Relaxed surfaces of InMo6S8 (R-3)

Miller indices refer to the conventional cell with roughly a = 9.5 Å, c = 10.8 Å. A slab's termination, or an adsorbate's site, needn't be the most stable one. Unless it was free, the lattice is the bulk crystal's, which may come from another functional.

A (11-20) slab (3 In, 18 Mo and 24 S atoms), relaxed in r2SCAN:
45
Lattice="6.5344 0 0 -0.4678 9.062 0 0 0 29.6608" pbc="T T F"
S 2.082 3.824 7.272
S 5.246 4.088 8.337
Mo 3.257 5.473 8.559
S 1.185 6.779 8.909
Mo 3.265 2.959 9.187
Mo 1.043 4.383 9.429
S 1.209 1.986 10.032
S 4.409 7.037 9.988
In -0.129 8.597 10.512
Mo 4.578 4.669 10.694
Mo 2.383 6.122 10.977
S 4.455 2.248 11.171
Mo 2.336 3.501 11.612
S 0.373 4.983 11.808
S 1.968 8.41 12.036
S 3.623 5.149 12.896
S 5.227 8.578 13.096
Mo 3.736 0.984 13.256
S 1.575 2.239 13.691
Mo 3.236 7.42 13.977
Mo 1.011 8.911 14.2
S 4.886 2.438 14.756
In -0.234 4.531 14.83
S 1.18 6.624 14.905
Mo 5.055 0.151 15.46
Mo 2.83 1.642 15.684
S 4.492 6.823 15.97
Mo 2.33 8.078 16.405
S 0.84 0.484 16.565
S 2.444 3.913 16.765
S 4.099 0.652 17.624
S 5.693 4.079 17.853
Mo 3.731 5.561 18.049
S 1.611 6.814 18.49
Mo 3.683 2.94 18.684
Mo 1.489 4.393 18.967
In 6.195 0.465 19.149
S 4.857 7.076 19.628
S 1.657 2.025 19.672
Mo 5.024 4.679 20.232
Mo 2.802 6.103 20.474
S 4.882 2.283 20.752
Mo 2.809 3.589 21.102
S 0.821 4.974 21.323
S 3.985 5.238 22.389

A (10-11) slab (2 In, 12 Mo and 16 S atoms), relaxed in r2SCAN with the first 12 atoms held:
30
Lattice="6.5344 0 0 -0.2339 6.5302 0 0 0 26.7897" pbc="T T F"
S 0.351 2.003 11.228
Mo 2.351 3.391 11.497
S 4.427 4.588 11.462
S 3.609 1.293 12.132
In 5.833 6.045 12.974
S 1.756 4.267 13.816
S 0.938 0.972 14.486
Mo 3.013 2.17 14.451
S 5.014 3.557 14.72
S 4.201 0.267 15.396
Mo 0.784 3.044 15.681
Mo 3.071 4.459 15.873
S 2.015 4.541 7.357
S 1.087 1.195 7.978
Mo 3.155 2.476 8.05
S 5.217 3.78 8.247
S 4.371 0.54 8.871
Mo 0.985 3.305 9.128
Mo 3.299 4.765 9.364
Mo 2.281 1.101 10.066
Mo 4.594 2.519 10.278
S 1.142 5.308 10.535
Mo 2.06 0.848 16.595
Mo 4.302 2.277 16.802
S 0.956 5.048 17.094
S 0.113 1.803 17.763
Mo 2.147 3.129 17.945
S 4.196 4.384 18.027
S 3.255 1.1 18.709
In 5.471 6.345 19.573

A (2-1-13) slab (4 In, 24 Mo and 32 S atoms), relaxed in r2SCAN with the first 21 atoms held:
60
Lattice="6.5344 0 0 -0.2339 14.8172 0 0 0 27.8377" pbc="T T F"
S 4.661 2.129 11.92
Mo 2.294 5.472 12.014
Mo 1.018 7.838 12.152
Mo 4.58 6.658 12.81
Mo 3.305 9.025 12.947
S 0.938 12.368 13.042
S 0.351 5.774 13.447
S 4.201 11.334 13.548
Mo 3.013 13.458 13.538
S 1.99 0.804 13.891
In 6.067 2.771 13.919
S 3.609 4.738 13.946
Mo 2.351 6.901 14.299
S 1.163 9.025 14.289
S 5.014 14.585 14.39
S 4.427 7.992 14.796
Mo 2.06 11.335 14.89
Mo 0.784 13.701 15.028
Mo 4.346 12.521 15.686
Mo 3.305 0.07 15.823
S 0.938 3.413 15.918
S 1.495 0.565 7.182
Mo 3.544 1.64 7.832
In 0.008 5.324 7.799
S 4.407 14.303 7.846
S 2.453 3.824 7.995
S 5.551 2.766 8.594
Mo 2.354 14.465 9.113
Mo 1.37 1.944 9.209
Mo 4.834 0.749 9.936
Mo 3.59 3.157 10.05
S 1.134 6.472 10.129
S 0.384 14.725 10.505
S 4.4 5.484 10.642
Mo 3.185 7.578 10.74
In 5.961 11.565 10.812
S 2.047 9.724 10.972
S 3.542 13.656 11.066
S 1.444 3.161 11.347
Mo 2.597 1.016 11.428
S 5.229 8.68 11.472
Mo 3.006 4.545 16.415
S 0.14 11.69 16.372
S 4.163 2.384 16.475
S 1.83 6.744 16.774
S 3.325 10.625 16.841
In 5.969 8.775 17.018
Mo 2.208 12.788 17.097
S 1.218 0.055 17.187
S 4.997 5.684 17.314
S 4.252 13.906 17.687
Mo 2.027 2.359 17.77
Mo 0.761 4.808 17.886
Mo 4.283 3.603 18.607
Mo 3.03 5.931 18.712
S 0.073 2.802 19.158
S 3.223 1.742 19.734
Mo 2.094 3.917 19.939
S 0.975 6.107 19.931
S 4.174 5.014 20.588
